Relaxed surfaces of TaReO6 (P21)

Miller indices refer to the conventional cell with roughly a = 5.3 Å, b = 5.4 Å, c = 8.0 Å, beta = 90.4°. A slab's termination, or an adsorbate's site, needn't be the most stable one. Unless it was free, the lattice is the bulk crystal's, which may come from another functional.

A (001) slab (24 O, 4 Re and 4 Ta atoms), relaxed in r2SCAN+rVV10:
32
Lattice="5.114 0 0 0 5.2571 0 0 0 30.2593" pbc="T T F"
O 4.178 2.596 7.275
O 2.374 1.511 8.925
Re 3.815 2.643 8.917
O 2.742 4.128 8.922
O 4.891 1.169 9.433
O 0.154 3.731 9.438
Ta 1.289 0.014 9.676
O 3.424 2.692 11.087
O 1.663 0.078 11.402
Ta 3.779 2.618 12.832
O 4.844 1.006 12.926
O 0.207 3.758 12.923
O 2.214 1.502 13.508
O 2.667 4.173 13.507
Re 1.208 5.253 13.478
O 4.178 2.554 15.109
O 0.791 5.182 15.151
O 2.302 1.545 16.752
Re 3.761 2.625 16.781
O 2.755 4.131 16.752
O 4.762 1.13 17.336
O 0.125 3.635 17.333
Ta 1.19 5.247 17.427
O 3.306 2.707 18.857
O 1.545 0.063 19.172
Ta 3.681 2.643 20.583
O 4.815 1.102 20.821
O 0.079 3.797 20.827
Re 1.154 0.015 21.342
O 2.227 1.499 21.338
O 2.595 4.14 21.335
O 0.792 5.225 22.984

A (001) slab (24 O, 4 Re and 4 Ta atoms), relaxed in r2SCAN+rVV10:
32
Lattice="5.114 0 0 0 5.2571 0 0 0 30.5037" pbc="T T F"
O 3.346 2.69 7.26
Ta 3.722 2.64 8.925
O 4.942 1.047 9.033
O 0.218 3.822 9.041
O 2.256 1.416 9.587
O 2.625 4.192 9.588
Re 1.135 5.244 9.724
O 4.185 2.579 11.355
O 0.729 5.192 11.384
O 2.301 1.558 12.971
Re 3.756 2.645 13.02
O 2.742 4.15 12.976
O 4.773 1.16 13.579
O 0.115 3.674 13.581
Ta 1.195 0.011 13.663
O 3.301 2.72 15.107
O 1.596 0.091 15.397
Ta 3.702 2.639 16.84
O 4.782 1.045 16.923
O 0.124 3.788 16.925
Re 1.141 0.017 17.483
O 2.155 1.522 17.528
O 2.596 4.186 17.533
O 4.168 2.564 19.12
O 0.712 5.208 19.149
Re 3.762 2.616 20.779
O 2.272 1.563 20.916
O 2.641 4.044 20.917
O 4.679 1.194 21.462
O 5.069 3.676 21.471
Ta 1.175 0.011 21.579
O 1.551 0.061 23.244
